Relaxed surfaces of LaLuO2 (R-3m)

Miller indices refer to the conventional cell with roughly a = 3.4 Å, c = 17.9 Å. A slab's termination, or an adsorbate's site, needn't be the most stable one. Unless it was free, the lattice is the bulk crystal's, which may come from another functional.

A (10-14) slab (3 La, 3 Lu and 6 O atoms), relaxed in RPBE:
12
Lattice="3.4525 0 0 0 7.2975 0 0 0 21.0635" pbc="T T F"
O 0 4.574 7.862
La 1.726 2.478 8.007
Lu 1.726 6.018 8.092
O 0 0.278 8.254
O 1.726 6.168 10.307
Lu 0 0.382 10.532
La 0 4.031 10.532
O 1.726 1.893 10.757
O 0 0.486 12.81
Lu 1.726 2.043 12.971
La 1.726 5.583 13.057
O 0 3.487 13.201

A (10-14) slab with N added as an adsorbate (6 La, 6 Lu, 1 N and 12 O atoms), relaxed in RPBE with the first 14 atoms held:
25
Lattice="6.905 0 0 0 7.2975 0 0 0 21.0635" pbc="T T F"
O 0 4.574 6.612
O 3.453 4.574 6.612
La 1.726 2.478 6.757
La 5.179 2.478 6.757
Lu 1.726 6.018 6.842
Lu 5.179 6.018 6.842
O 0 0.278 7.004
O 3.453 0.278 7.004
O 1.726 6.168 9.057
O 5.179 6.168 9.057
Lu 0 0.382 9.282
Lu 3.453 0.382 9.282
La 0 4.031 9.282
La 3.453 4.031 9.282
O 5.179 1.868 9.541
O 1.726 1.975 9.476
O 0.154 0.443 11.465
O 3.298 0.444 11.465
Lu 1.726 2.089 11.718
Lu 5.179 1.63 12.074
O 3.513 3.313 12.065
O 6.843 3.313 12.065
La 3.506 5.796 12.761
La 6.851 5.796 12.762
N 5.179 7.015 13.459

A (10-14) slab with N added as an adsorbate (6 La, 6 Lu, 1 N and 12 O atoms), relaxed in RPBE with the first 14 atoms held:
25
Lattice="6.905 0 0 0 7.2975 0 0 0 21.0635" pbc="T T F"
O 0 4.574 6.612
O 3.453 4.574 6.612
La 1.726 2.478 6.757
La 5.179 2.478 6.757
Lu 1.726 6.018 6.842
Lu 5.179 6.018 6.842
O 0 0.278 7.004
O 3.453 0.278 7.004
O 1.726 6.168 9.057
O 5.179 6.168 9.057
Lu 0 0.382 9.282
Lu 3.453 0.382 9.282
La 0 4.031 9.282
La 3.453 4.031 9.282
O 1.723 1.908 9.327
O 5.175 1.878 9.319
O 5.239 4.03 11.151
O 3.68 0.292 11.515
O 6.674 0.303 11.533
Lu 5.15 2.126 12.144
La 5.178 5.969 12.235
Lu 1.761 0.933 12.517
O 0.197 2.462 13.233
N 3.208 2.559 13.201
La 1.744 3.841 14.061
